Relaxed point defects in In2SnO5 (Pnma)

Each is one defect in a periodic cell, named by the atoms that it adds and removes. Nearby atoms may have rearranged, and its site needn't be the most stable one. Unless it was free, the lattice is the bulk crystal's, which may come from another functional.

One interstitial Ag atom (AgIn32O80Sn16, charge +1), loosely relaxed in r2SCAN:
129
Lattice="7.2391 -7.3507 0 7.2391 7.3507 0 0 0 15.1287" pbc="T T T"
O 8.274 -4.776 0.042
O 8.276 -0.738 0.04
O 1.096 -0.96 0.101
O 8.334 2.795 0.1
O 4.329 -0.914 0.539
O 11.57 2.749 0.538
O 11.271 -0.979 0.581
O 4.03 2.813 0.58
In 8.272 -2.758 0.784
Sn 4.533 -2.757 1.116
Sn 11.719 0.876 1.05
Sn 4.477 0.958 1.051
Sn 4.533 4.592 1.144
In 7.892 -6.542 1.378
In 7.894 1.028 1.376
In 7.932 4.592 1.388
O 2.755 -2.759 2.247
O 10.02 -2.757 2.3
O 2.811 0.843 2.271
O 10.051 0.992 2.27
O 12.933 0.782 2.634
O 5.693 1.058 2.632
O 5.807 4.593 2.647
O 7.873 2.785 2.785
O 7.872 6.402 2.785
O 7.852 -4.958 2.886
O 5.46 -2.755 2.854
O 7.852 -0.552 2.887
Ag 7.676 -2.754 3.267
In 9.806 -4.738 3.622
In 2.542 -0.961 3.625
In 9.806 -0.776 3.623
In 9.783 2.794 3.624
In 6.035 -0.679 3.95
In 6.037 -4.831 3.954
In 13.394 -0.965 3.975
In 6.155 2.801 3.975
O 11.476 -0.945 4.816
O 4.236 2.785 4.816
O 9.379 -2.757 4.933
O 4.216 -0.873 4.86
O 11.454 2.706 4.86
O 9.431 4.593 4.933
O 2.188 0.879 4.966
O 9.425 0.955 4.965
O 6.377 -2.767 5.307
O 13.615 0.834 5.3
O 6.373 1.006 5.299
O 6.413 4.594 5.285
In 4.317 -2.759 6.181
In 11.494 -2.756 6.188
In 4.25 0.946 6.232
In 11.491 0.892 6.233
Sn 8.113 -6.439 6.471
Sn 8.09 -2.756 6.486
Sn 8.111 0.927 6.471
Sn 8.14 4.594 6.468
O 7.738 -4.606 6.923
O 7.72 -0.906 6.909
O 7.788 2.764 6.96
O 7.792 6.425 6.961
O 4.653 -4.613 7.475
O 4.651 -0.902 7.474
O 11.892 -0.938 7.472
O 4.651 2.779 7.472
O 9.8 -2.751 7.671
O 2.569 0.939 7.699
O 9.806 0.9 7.699
O 9.847 4.594 7.669
O 6.715 -6.442 8.205
O 6.713 -2.757 8.21
O 6.712 0.928 8.204
O 6.737 4.593 8.216
Sn 6.363 -4.601 8.667
Sn 6.36 -0.913 8.666
Sn 6.366 2.761 8.677
Sn 6.369 6.425 8.676
In 2.966 -0.918 8.957
In 10.189 -0.924 8.967
In 2.947 2.767 8.966
In 10.205 2.76 8.958
O 8.069 -4.596 9.861
O 8.068 -0.92 9.858
O 8.078 2.755 9.878
O 8.078 6.431 9.879
O 5.064 -4.599 10.186
O 5.065 -0.914 10.187
O 12.298 -0.922 10.189
O 5.059 2.76 10.19
O 2.994 -2.755 10.332
O 10.211 -2.756 10.328
O 2.982 0.92 10.341
O 10.221 0.918 10.341
In 8.307 -2.76 11.18
In 1.072 0.912 11.166
In 8.31 0.919 11.163
In 8.337 4.59 11.171
In 4.734 -2.756 11.473
In 4.71 0.919 11.474
In 11.95 0.914 11.474
In 4.717 4.593 11.461
O 6.592 -6.462 12.35
O 6.592 0.945 12.349
O 6.617 4.593 12.342
O 6.608 -2.757 12.379
O 8.668 -4.624 12.455
O 1.444 -0.928 12.511
O 8.671 -0.892 12.453
O 8.684 2.762 12.509
O 11.707 -0.983 12.809
O 4.471 -0.921 12.786
O 4.466 2.819 12.809
O 11.711 2.757 12.785
In 6.53 -4.652 13.728
In 6.533 -0.862 13.728
In 6.622 2.784 13.706
In 6.625 6.401 13.707
Sn 10.004 -0.882 13.924
Sn 2.762 2.716 13.925
Sn 2.783 -0.94 13.995
Sn 10.023 2.774 13.995
O 3.17 0.898 14.441
O 10.411 0.937 14.441
O 3.174 -2.758 14.503
O 9.934 -2.758 14.488
O 6.305 -2.757 15.03
O 13.44 0.799 15.017
O 6.2 1.037 15.016
O 6.194 4.593 15.026

One interstitial Ag atom (AgIn32O80Sn16, charge +3), loosely relaxed in r2SCAN:
129
Lattice="7.2391 -7.3507 0 7.2391 7.3507 0 0 0 15.1287" pbc="T T T"
O 6.339 -2.752 0.017
O 8.261 -0.706 0.033
O 8.288 -4.756 0.072
O 1.122 -0.948 0.12
O 8.351 2.863 0.076
O 11.25 -0.957 0.57
O 4.312 -0.873 0.585
O 4.002 2.86 0.559
O 11.545 2.773 0.723
In 8.268 -2.738 0.925
Sn 11.724 0.879 1.045
Sn 4.461 1.015 0.984
Sn 4.581 -2.71 1.143
Sn 11.75 -2.726 1.119
In 7.93 1.091 1.276
In 7.923 -6.514 1.37
In 7.968 4.637 1.386
O 2.85 -2.716 2.309
O 9.973 -2.724 2.293
O 2.841 0.911 2.301
O 9.999 0.947 2.251
O 5.758 1.267 2.499
O 12.933 0.675 2.635
O 5.775 4.653 2.629
O 7.782 -4.737 2.796
O 7.814 -0.8 2.766
O 7.893 2.856 2.76
O 7.916 6.42 2.808
O 5.476 -2.369 2.939
In 9.754 -4.672 3.602
In 9.814 -0.782 3.581
In 9.784 2.777 3.604
Ag 7.26 -2.544 3.739
In 2.582 -0.932 3.656
In 5.972 -0.282 3.842
In 6.114 2.948 3.934
In 6.113 -5.108 4.015
In 13.393 -1.008 3.975
O 8.988 -2.71 4.718
O 11.441 -1.025 4.846
O 11.467 2.581 4.785
O 4.166 2.975 4.82
O 4.287 -0.813 4.885
O 9.344 0.917 4.912
O 2.18 0.927 4.979
O 9.545 4.587 4.985
O 6.33 1.222 5.263
O 6.514 4.62 5.27
O 6.437 -3.39 5.391
O 13.682 0.693 5.387
In 4.307 -2.837 6.179
In 11.432 0.843 6.226
In 4.226 0.944 6.257
In 11.755 -2.737 6.366
O 7.4 -0.979 6.439
Sn 8.062 0.874 6.452
Sn 8.2 4.544 6.479
Sn 8.153 -2.778 6.598
Sn 0.925 0.855 6.55
O 7.828 2.73 7.016
O 7.915 6.351 7.085
O 8.089 -4.64 7.154
O 4.702 -4.679 7.464
O 4.636 -1.033 7.472
O 11.959 -0.835 7.498
O 4.611 2.693 7.498
O 9.905 -2.611 7.568
O 2.637 0.813 7.75
O 9.745 0.805 7.665
O 9.867 4.489 7.718
O 6.446 4.556 8.042
O 6.699 0.857 8.127
O 6.765 -2.778 8.177
O 6.827 -6.466 8.261
Sn 6.401 -4.634 8.7
Sn 6.296 -0.955 8.675
Sn 6.38 2.714 8.68
Sn 6.415 6.392 8.709
In 2.958 -1.003 8.989
In 10.25 -0.912 9.002
In 2.916 2.695 8.979
In 10.222 2.725 8.975
O 8.052 -0.935 9.798
O 8.071 -4.59 9.922
O 8.063 2.756 9.867
O 8.077 6.33 9.915
O 5.081 -4.603 10.193
O 5.046 -0.933 10.207
O 12.302 -0.931 10.194
O 5.065 2.72 10.187
O 10.205 -2.779 10.276
O 10.227 0.926 10.326
O 3.011 -2.796 10.376
O 2.961 0.889 10.376
In 8.304 0.914 11.148
In 8.313 -2.755 11.193
In 1.076 0.883 11.209
In 8.352 4.56 11.221
In 4.711 4.581 11.446
In 4.747 -2.763 11.516
In 4.697 0.923 11.498
In 11.953 0.908 11.495
O 6.595 0.965 12.331
O 6.596 -6.49 12.366
O 6.622 -2.736 12.434
O 8.676 -0.873 12.426
O 6.605 4.586 12.353
O 8.63 -4.622 12.481
O 1.451 -0.958 12.539
O 8.713 2.754 12.504
O 11.685 -0.973 12.803
O 4.495 -0.912 12.811
O 11.756 2.747 12.825
O 4.438 2.843 12.8
In 6.59 -4.651 13.74
In 6.561 -0.845 13.716
In 6.61 2.814 13.682
In 6.618 6.398 13.714
Sn 9.988 -0.852 13.926
Sn 2.743 2.755 13.932
Sn 2.802 -0.938 14.009
Sn 10.043 2.805 13.991
O 3.158 0.92 14.42
O 3.26 -2.75 14.524
O 9.881 -2.722 14.505
O 10.399 0.974 14.476
O 13.448 0.818 15.034
O 6.199 1.073 14.974
O 6.194 4.621 15.038

One interstitial Ag atom (AgIn32O80Sn16, charge +2, atomic moments summing to 0.9 μB), loosely relaxed in r2SCAN:
129
Lattice="7.2391 -7.3507 0 7.2391 7.3507 0 0 0 15.1287" pbc="T T T"
O 8.27 -0.711 0.03
O 8.279 -4.732 0.093
O 1.1 -0.949 0.116
O 8.339 2.833 0.087
O 4.278 -0.876 0.554
O 11.289 -0.947 0.572
O 4.015 2.849 0.567
O 11.544 2.776 0.647
In 8.257 -2.714 0.899
Sn 4.449 1 1.006
Sn 4.553 -2.712 1.117
Sn 11.747 -2.728 1.128
Sn 11.735 0.893 1.066
In 7.921 1.066 1.319
In 7.919 -6.512 1.384
In 7.951 4.623 1.389
O 2.806 -2.736 2.278
O 9.977 -2.715 2.29
O 2.821 0.896 2.298
O 10.045 0.968 2.273
O 5.698 1.231 2.553
O 5.783 4.64 2.635
O 12.957 0.732 2.654
O 7.833 -0.601 2.8
O 7.882 2.829 2.772
O 7.908 6.413 2.809
O 7.817 -4.822 2.857
O 5.476 -2.423 2.86
Ag 7.399 -2.652 3.536
In 9.781 -4.682 3.634
In 2.584 -0.945 3.643
In 9.796 -0.79 3.618
In 9.787 2.777 3.6
In 5.998 -0.382 3.84
In 6.122 2.909 3.943
In 13.393 -0.992 3.969
In 6.106 -5.034 4.065
O 9.107 -2.747 4.749
O 11.46 -1.003 4.845
O 11.453 2.606 4.807
O 4.202 2.92 4.843
O 4.291 -0.85 4.864
O 2.203 0.895 4.986
O 9.37 0.924 4.951
O 9.524 4.584 4.962
O 6.339 1.156 5.27
O 6.499 4.619 5.264
O 6.397 -3.294 5.436
O 13.678 0.724 5.391
In 4.335 -2.83 6.162
In 4.25 0.929 6.248
In 11.427 0.853 6.234
In 11.728 -2.734 6.355
Sn 8.127 -2.799 6.533
Sn 0.932 0.856 6.541
Sn 8.065 0.888 6.468
Sn 8.194 4.554 6.463
O 7.458 -0.964 6.595
O 7.808 2.746 7.006
O 7.896 6.357 7.072
O 8.13 -4.647 7.163
O 4.692 -4.689 7.48
O 4.656 -1.026 7.455
O 11.942 -0.831 7.499
O 4.598 2.7 7.505
O 9.884 -2.619 7.57
O 2.646 0.797 7.739
O 9.744 0.838 7.689
O 9.869 4.499 7.695
O 6.437 4.566 8.033
O 6.809 -2.798 8.224
O 6.687 0.886 8.15
O 6.825 -6.462 8.256
Sn 6.333 -0.957 8.637
Sn 6.389 -4.634 8.703
Sn 6.366 2.731 8.687
Sn 6.404 6.399 8.704
In 2.87 2.713 8.93
In 2.978 -0.996 8.978
In 10.227 -0.914 8.989
In 10.219 2.73 8.969
O 8.061 -0.916 9.811
O 8.061 -4.607 9.933
O 8.064 2.772 9.863
O 8.07 6.335 9.906
O 5.073 -4.603 10.198
O 5.059 -0.932 10.173
O 12.296 -0.934 10.193
O 5.082 2.737 10.21
O 10.2 -2.784 10.274
O 10.225 0.926 10.336
O 3.002 -2.788 10.365
O 2.96 0.899 10.362
In 8.3 0.917 11.148
In 8.309 -2.748 11.18
In 1.076 0.885 11.203
In 8.346 4.564 11.219
In 4.704 4.575 11.446
In 4.739 -2.754 11.501
In 4.7 0.926 11.476
In 11.951 0.913 11.495
O 6.591 0.958 12.339
O 6.593 -6.486 12.366
O 6.614 -2.725 12.405
O 8.683 -0.88 12.432
O 6.601 4.584 12.355
O 8.619 -4.608 12.499
O 1.44 -0.947 12.529
O 8.704 2.751 12.506
O 11.692 -0.981 12.806
O 4.475 -0.898 12.794
O 4.431 2.835 12.809
O 11.745 2.755 12.814
In 6.576 -4.637 13.739
In 6.545 -0.845 13.718
In 6.602 2.801 13.696
In 6.61 6.398 13.721
Sn 9.997 -0.858 13.928
Sn 2.738 2.762 13.943
Sn 2.787 -0.927 14.003
Sn 10.037 2.791 13.997
O 3.125 0.927 14.438
O 3.222 -2.747 14.494
O 9.912 -2.719 14.536
O 10.416 0.961 14.465
O 13.454 0.831 15.038
O 6.189 1.052 14.996
O 6.192 4.606 15.039
O 6.32 -2.733 15.091

One interstitial B atom (BIn32O80Sn16, charge +3), loosely relaxed in r2SCAN:
129
Lattice="7.2391 -7.3507 0 7.2391 7.3507 0 0 0 15.1287" pbc="T T T"
O 1.104 -1.101 0.047
O 6.18 1.238 0.018
O 8.392 2.831 0.05
O 8.161 -4.633 0.265
O 11.753 2.718 0.366
O 4.421 -0.92 0.465
Sn 4.581 -2.791 1.03
Sn 4.457 0.944 1.012
Sn 11.853 0.918 1.128
O 3.695 2.798 1.097
In 7.874 -6.677 1.24
Sn 11.746 -2.748 1.152
In 7.823 -2.524 1.157
In 8.004 1.082 1.268
In 7.856 4.505 1.392
O 11.52 -0.911 1.816
O 2.595 0.528 2.109
O 2.913 -2.831 2.236
O 10.118 1.223 2.233
O 6.128 -6.136 2.49
O 6.048 -2.824 2.474
O 9.556 -2.628 2.48
O 7.795 -0.546 2.653
O 5.754 4.381 2.667
O 7.795 6.235 2.731
O 7.84 2.716 2.758
O 5.146 1.066 2.896
In 9.846 -0.529 3.487
In 3.039 1.966 3.51
In 2.515 -1.155 3.6
In 9.778 2.806 3.645
O 8.407 -4.332 3.67
B 8.978 -3.089 3.652
In 13.306 -0.986 3.856
In 6.174 -0.873 3.934
In 6.265 -4.589 3.979
In 6.132 2.753 4.02
O 9.04 -2.25 4.721
O 4.292 -1.087 4.729
O 11.56 2.73 4.746
O 11.467 -0.871 4.803
O 9.385 1.034 4.935
O 4.162 2.897 4.944
O 9.384 4.517 4.919
O 2.301 0.601 4.98
O 6.473 -6.494 5.191
O 6.404 -2.762 5.241
O 6.413 4.629 5.248
O 6.363 0.924 5.278
In 4.31 -2.802 6.136
In 11.55 0.935 6.156
In 4.299 0.85 6.27
In 11.732 -2.721 6.358
Sn 0.891 0.864 6.415
Sn 8.076 -2.733 6.469
Sn 8.105 0.946 6.481
Sn 8.11 4.577 6.452
O 7.851 -4.613 6.875
O 7.685 -0.891 6.914
O 7.637 2.772 6.921
O 7.839 6.389 7.034
O 4.704 -4.6 7.403
O 4.657 -0.962 7.439
O 9.859 -2.724 7.504
O 11.889 -0.812 7.493
O 9.805 0.961 7.648
O 4.62 2.656 7.551
O 9.824 4.532 7.64
O 2.559 0.884 7.68
O 6.409 4.598 8.063
O 6.763 -6.444 8.162
O 6.788 -2.777 8.222
O 6.778 0.93 8.305
Sn 6.376 -4.621 8.631
Sn 6.349 -0.924 8.652
Sn 6.333 2.765 8.718
Sn 6.38 6.436 8.699
In 2.929 -0.944 8.928
In 10.175 -0.894 8.923
In 2.893 2.727 8.91
In 10.224 2.747 8.925
O 8.071 -0.924 9.831
O 8.057 -4.634 9.882
O 8.055 2.828 9.867
O 8.064 6.37 9.886
O 5.034 -4.632 10.114
O 5.022 -0.897 10.148
O 10.196 -2.782 10.233
O 12.306 -0.938 10.215
O 2.975 -2.77 10.298
O 2.948 0.94 10.335
O 10.188 0.904 10.307
O 5.09 2.757 10.297
In 8.281 -2.781 11.091
In 8.257 0.942 11.095
In 1.078 0.904 11.196
In 8.344 4.571 11.196
In 4.694 -2.769 11.398
In 11.952 0.892 11.415
In 4.66 0.948 11.487
In 4.657 4.567 11.482
O 6.547 -2.76 12.229
O 6.595 -6.469 12.335
O 8.59 -0.941 12.383
O 6.56 0.954 12.38
O 6.604 4.567 12.357
O 1.462 -0.933 12.499
O 8.718 2.681 12.514
O 8.6 -4.511 12.629
O 11.708 2.653 12.73
O 11.622 -0.999 12.817
O 4.439 -0.868 12.751
O 4.344 2.895 12.975
In 6.49 -0.922 13.592
In 6.642 6.35 13.63
In 6.517 -4.619 13.696
In 6.61 2.798 13.679
Sn 9.873 -0.895 13.843
Sn 2.802 -0.95 13.997
Sn 10.096 2.685 13.989
Sn 9.877 -4.506 14.169
O 3.255 -2.798 14.415
O 3.076 0.949 14.505
O 10.415 0.792 14.656
O 6.262 -2.715 14.836
O 10.208 -2.582 14.831
O 13.422 0.615 14.963
O 6.101 4.589 15.035
O 8.173 -0.739 15.071

One interstitial Cu atom (CuIn32O80Sn16, charge +1), loosely relaxed in r2SCAN:
129
Lattice="7.2391 -7.3507 0 7.2391 7.3507 0 0 0 15.1287" pbc="T T T"
O 8.261 -4.767 0.04
O 1.091 -0.961 0.105
O 8.262 -0.772 0.071
O 8.329 2.785 0.116
O 11.302 -0.985 0.563
O 4.264 -0.918 0.609
O 11.494 2.741 0.608
O 4.069 2.8 0.563
In 8.199 -2.777 0.985
Sn 11.706 0.863 1.049
Sn 4.563 -2.763 1.123
Sn 4.48 0.955 1.062
Sn 4.515 4.583 1.134
In 7.893 -6.522 1.366
In 7.888 0.99 1.39
In 7.944 4.585 1.393
O 2.807 -2.759 2.282
O 10.023 -2.768 2.295
O 2.801 0.896 2.28
O 10.043 0.932 2.288
O 12.954 0.754 2.613
O 5.717 1.058 2.638
O 5.8 4.58 2.636
O 7.833 -4.811 2.769
O 5.63 -2.783 2.796
O 7.828 -0.712 2.816
O 7.884 2.783 2.795
O 7.872 6.39 2.781
Cu 7.462 -2.765 3.451
In 9.757 -4.666 3.622
In 2.543 -0.92 3.599
In 9.757 -0.857 3.626
In 9.799 2.768 3.609
In 6.079 -4.891 3.922
In 13.356 -0.991 3.943
In 6.078 -0.657 3.992
In 6.129 2.804 3.952
O 9.032 -2.764 4.697
O 11.437 -1.044 4.835
O 4.207 -0.795 4.824
O 11.493 2.685 4.815
O 4.204 2.86 4.835
O 2.134 0.928 4.944
O 9.496 4.596 4.943
O 9.416 0.934 4.964
O 6.303 -2.607 5.344
O 13.595 0.781 5.28
O 6.388 1.041 5.316
O 6.467 4.586 5.253
In 4.305 -2.731 6.166
In 11.468 0.895 6.208
In 4.213 0.968 6.207
In 11.69 -2.762 6.315
Sn 8.172 4.607 6.443
Sn 8.085 -6.438 6.473
Sn 8.062 -2.741 6.463
Sn 8.117 0.956 6.49
O 7.614 -4.593 6.811
O 7.801 -0.889 6.962
O 7.836 2.799 7.017
O 7.805 6.416 6.992
O 4.645 -4.588 7.456
O 9.838 -2.791 7.539
O 4.662 -0.858 7.473
O 11.878 -0.869 7.491
O 4.666 2.701 7.493
O 9.816 0.938 7.706
O 2.536 0.955 7.685
O 9.854 4.626 7.683
O 6.493 4.603 8.061
O 6.733 -6.435 8.212
O 6.761 -2.744 8.238
O 6.786 0.943 8.255
Sn 6.347 -4.59 8.648
Sn 6.368 -0.898 8.669
Sn 6.385 2.774 8.705
Sn 6.374 6.432 8.697
In 10.168 -0.903 8.943
In 2.979 -0.913 8.961
In 2.952 2.754 8.952
In 10.212 2.783 8.963
O 8.076 -4.603 9.833
O 8.083 -0.915 9.87
O 8.079 2.827 9.889
O 8.073 6.39 9.875
O 5.065 -4.6 10.181
O 5.077 -0.91 10.193
O 12.3 -0.919 10.203
O 5.06 2.764 10.203
O 10.212 -2.753 10.262
O 2.983 0.908 10.333
O 10.212 0.934 10.346
O 3.007 -2.745 10.35
In 8.311 -2.765 11.155
In 1.073 0.912 11.162
In 8.312 0.929 11.179
In 8.358 4.604 11.223
In 4.739 -2.76 11.491
In 4.705 0.918 11.492
In 11.941 0.91 11.49
In 4.705 4.595 11.46
O 6.595 -6.476 12.344
O 8.676 -4.619 12.444
O 6.617 -2.772 12.371
O 6.595 0.96 12.353
O 6.609 4.599 12.355
O 1.46 -0.92 12.514
O 8.652 -0.907 12.471
O 8.689 2.766 12.523
O 11.67 -1 12.812
O 4.49 -0.919 12.807
O 11.719 2.743 12.805
O 4.443 2.83 12.809
In 6.558 -4.649 13.718
In 6.568 -0.882 13.726
In 6.605 2.784 13.723
In 6.605 6.396 13.718
Sn 2.744 2.728 13.948
Sn 2.788 -0.94 14.012
Sn 9.974 -0.913 13.96
Sn 10.021 2.767 14.015
O 3.171 0.902 14.44
O 10.396 0.92 14.441
O 3.196 -2.762 14.494
O 9.909 -2.77 14.575
O 6.297 -2.77 15.04
O 13.426 0.813 15.009
O 6.197 1.008 15.019
O 6.197 4.588 15.033

One interstitial Cu atom (CuIn32O80Sn16, charge +3), loosely relaxed in r2SCAN:
129
Lattice="7.2391 -7.3507 0 7.2391 7.3507 0 0 0 15.1287" pbc="T T T"
O 6.23 1.204 0.032
O 8.33 6.219 0.045
O 8.169 -4.823 0.145
O 8.196 -0.839 0.097
O 8.391 2.852 0.093
O 4.544 -0.948 0.408
O 11.759 2.706 0.371
O 11.176 -0.966 0.829
Sn 4.634 -2.806 1.026
Sn 4.511 0.896 1.033
Sn 11.816 0.878 1.026
In 7.957 -2.775 1.164
Sn 11.668 -2.813 1.193
In 0.671 0.63 1.252
In 8.047 1.049 1.288
O 3.724 2.713 1.332
In 7.849 4.512 1.401
O 2.698 0.422 2.117
O 2.969 -2.849 2.252
O 10.191 1.178 2.269
O 6.082 -2.796 2.454
O 9.83 -2.464 2.529
O 13.269 0.942 2.462
O 5.728 4.606 2.684
O 7.902 -0.482 2.809
O 7.842 2.756 2.772
O 7.923 6.214 2.778
O 8.23 -4.508 2.895
O 5.3 0.994 2.866
In 2.955 2.068 3.393
In 2.642 -1.166 3.63
In 9.869 -0.482 3.599
In 9.814 2.837 3.645
In 6.251 -4.701 3.799
Cu 8.717 -3.046 3.88
In 6.189 -0.752 3.858
In 13.5 -0.921 3.963
In 6.1 2.824 3.973
O 4.459 -1.341 4.716
O 11.623 -0.613 4.708
O 11.644 2.815 4.75
O 4.133 2.934 4.841
O 7.179 -3.03 4.892
O 2.477 0.642 4.988
O 9.422 1.137 5.002
O 9.373 4.52 4.983
O 6.66 -6.393 5.14
O 9.529 -2.075 5.166
O 6.33 1.041 5.278
O 6.379 4.622 5.302
In 4.136 -2.831 6.22
In 11.569 -2.665 6.215
In 11.583 0.972 6.189
In 4.386 0.955 6.346
Sn 1.014 0.926 6.418
Sn 8.078 0.927 6.481
Sn 8.064 4.582 6.522
Sn 8.201 -2.683 6.657
O 7.447 -0.896 6.763
O 7.825 6.451 6.941
O 8.059 -4.585 7.034
O 7.728 2.746 7.028
O 4.641 -4.609 7.425
O 4.58 -0.987 7.418
O 11.927 -0.868 7.414
O 4.615 2.852 7.507
O 2.643 0.906 7.725
O 9.761 0.864 7.698
O 9.766 4.536 7.717
O 9.869 -2.635 7.77
O 6.681 -6.407 8.052
O 6.66 -2.781 8.11
O 6.494 0.928 8.144
O 6.695 4.62 8.238
Sn 6.274 -0.927 8.645
Sn 6.361 -4.618 8.672
Sn 13.608 -0.872 8.658
Sn 6.326 2.774 8.722
In 2.915 -0.928 8.969
In 10.226 -0.88 9.019
In 10.14 2.712 8.969
In 2.915 2.763 8.986
O 7.983 -0.909 9.836
O 8.024 -4.597 9.887
O 8.022 2.71 9.907
O 8.047 6.453 9.877
O 4.988 -4.639 10.116
O 4.956 -0.921 10.14
O 12.262 -0.922 10.165
O 2.923 -2.789 10.326
O 5.04 2.753 10.26
O 10.164 -2.768 10.365
O 10.156 0.885 10.37
O 2.937 0.962 10.372
In 8.255 -2.741 11.161
In 1.044 0.908 11.19
In 8.257 0.882 11.217
In 8.287 4.573 11.172
In 4.656 -2.778 11.427
In 4.663 0.923 11.507
In 11.906 0.873 11.467
In 4.636 4.555 11.527
O 6.548 -6.502 12.315
O 6.52 -2.757 12.252
O 6.571 4.561 12.348
O 6.544 0.905 12.431
O 8.537 -4.602 12.532
O 8.636 -0.966 12.527
O 1.431 -0.94 12.506
O 8.644 2.733 12.526
O 4.427 -0.902 12.745
O 11.671 2.676 12.72
O 11.618 -1.048 12.876
O 4.348 2.809 12.927
In 6.479 -4.683 13.694
In 6.516 -0.968 13.686
In 6.61 2.776 13.716
In 6.587 6.317 13.656
Sn 9.832 -4.646 14.012
Sn 2.792 -0.964 13.978
Sn 10.043 2.739 13.967
Sn 9.937 -0.973 14.061
O 3.277 -2.785 14.441
O 3.152 0.911 14.531
O 10.294 0.887 14.55
O 10.052 -2.849 14.79
O 6.341 -2.818 14.85
O 13.437 0.623 14.925
O 6.059 4.48 15.062

One interstitial Cu atom (CuIn32O80Sn16, charge +2, atomic moments summing to 1 μB), loosely relaxed in r2SCAN:
129
Lattice="7.2391 -7.3507 0 7.2391 7.3507 0 0 0 15.1287" pbc="T T T"
O 8.272 -4.776 0.068
O 1.094 -0.967 0.1
O 8.274 -0.756 0.086
O 8.333 2.79 0.111
O 11.294 -0.988 0.566
O 4.258 -0.919 0.644
O 11.49 2.74 0.636
O 4.06 2.803 0.569
In 8.235 -2.767 0.924
Sn 11.703 0.859 1.04
Sn 4.582 -2.765 1.13
Sn 4.477 0.959 1.059
Sn 4.522 4.584 1.13
In 7.885 -6.53 1.351
In 7.885 0.995 1.374
In 7.954 4.586 1.378
O 2.829 -2.759 2.298
O 10.002 -2.768 2.276
O 2.771 0.921 2.276
O 10.019 0.907 2.286
O 12.977 0.751 2.592
O 5.739 1.048 2.626
O 5.797 4.578 2.64
O 7.801 -4.672 2.843
O 5.686 -2.811 2.794
O 7.881 2.773 2.782
O 7.869 6.398 2.768
O 7.794 -0.857 2.864
Cu 7.474 -2.782 3.48
In 9.779 -4.676 3.621
In 2.529 -0.923 3.606
In 9.771 -0.85 3.623
In 9.789 2.771 3.614
In 6.036 -4.951 3.937
In 13.358 -1.008 3.947
In 6.049 -0.612 4.016
In 6.13 2.814 3.955
O 8.997 -2.769 4.659
O 11.436 -1.053 4.839
O 4.19 -0.801 4.834
O 11.476 2.691 4.831
O 4.206 2.865 4.843
O 2.122 0.927 4.937
O 9.487 4.596 4.943
O 9.401 0.931 4.957
O 6.345 -2.59 5.279
O 13.584 0.753 5.284
O 6.382 1.062 5.321
O 6.474 4.584 5.253
In 4.308 -2.73 6.166
In 11.458 0.887 6.224
In 4.207 0.974 6.225
In 11.726 -2.76 6.347
Sn 8.177 4.609 6.449
Sn 8.085 -6.438 6.478
Sn 8.076 -2.741 6.473
Sn 8.116 0.961 6.499
O 7.574 -4.592 6.751
O 7.784 -0.887 6.934
O 7.833 2.804 7.024
O 7.803 6.416 6.997
O 4.644 -4.582 7.452
O 9.844 -2.794 7.528
O 4.666 -0.869 7.464
O 11.877 -0.858 7.5
O 4.666 2.695 7.501
O 9.812 0.938 7.709
O 2.534 0.959 7.687
O 9.856 4.626 7.685
O 6.459 4.604 8.047
O 6.745 -6.43 8.215
O 6.752 -2.744 8.203
O 6.784 0.943 8.253
Sn 6.345 -4.586 8.645
Sn 6.371 -0.9 8.666
Sn 6.388 2.775 8.709
Sn 6.378 6.435 8.7
In 2.981 -0.917 8.966
In 10.177 -0.897 8.959
In 2.962 2.752 8.966
In 10.212 2.787 8.969
O 8.076 -4.591 9.828
O 8.083 -0.922 9.866
O 8.078 2.831 9.889
O 8.074 6.385 9.875
O 5.065 -4.597 10.178
O 5.075 -0.911 10.186
O 12.3 -0.916 10.202
O 5.058 2.765 10.203
O 10.212 -2.751 10.264
O 2.981 0.908 10.333
O 10.212 0.936 10.347
O 3.009 -2.745 10.351
In 8.313 -2.764 11.16
In 1.071 0.909 11.157
In 8.312 0.934 11.176
In 8.361 4.603 11.225
In 4.74 -2.758 11.491
In 4.707 0.918 11.487
In 11.941 0.914 11.487
In 4.707 4.597 11.46
O 6.596 -6.479 12.34
O 6.596 0.964 12.349
O 6.618 -2.769 12.375
O 6.61 4.598 12.353
O 8.661 -4.625 12.459
O 1.462 -0.921 12.514
O 8.643 -0.9 12.479
O 8.694 2.769 12.524
O 11.677 -0.995 12.809
O 4.495 -0.916 12.81
O 11.727 2.746 12.808
O 4.445 2.826 12.808
In 6.566 -4.653 13.708
In 6.572 -0.874 13.714
In 6.609 2.787 13.713
In 6.612 6.393 13.706
Sn 9.986 -0.903 13.948
Sn 2.753 2.72 13.943
Sn 2.793 -0.946 14.009
Sn 10.028 2.773 14.013
O 10.398 0.927 14.447
O 3.216 -2.761 14.508
O 9.91 -2.768 14.545
O 3.17 0.895 14.451
O 6.316 -2.765 15.049
O 13.428 0.814 15.002
O 6.196 1.009 15.017
O 6.198 4.588 15.033
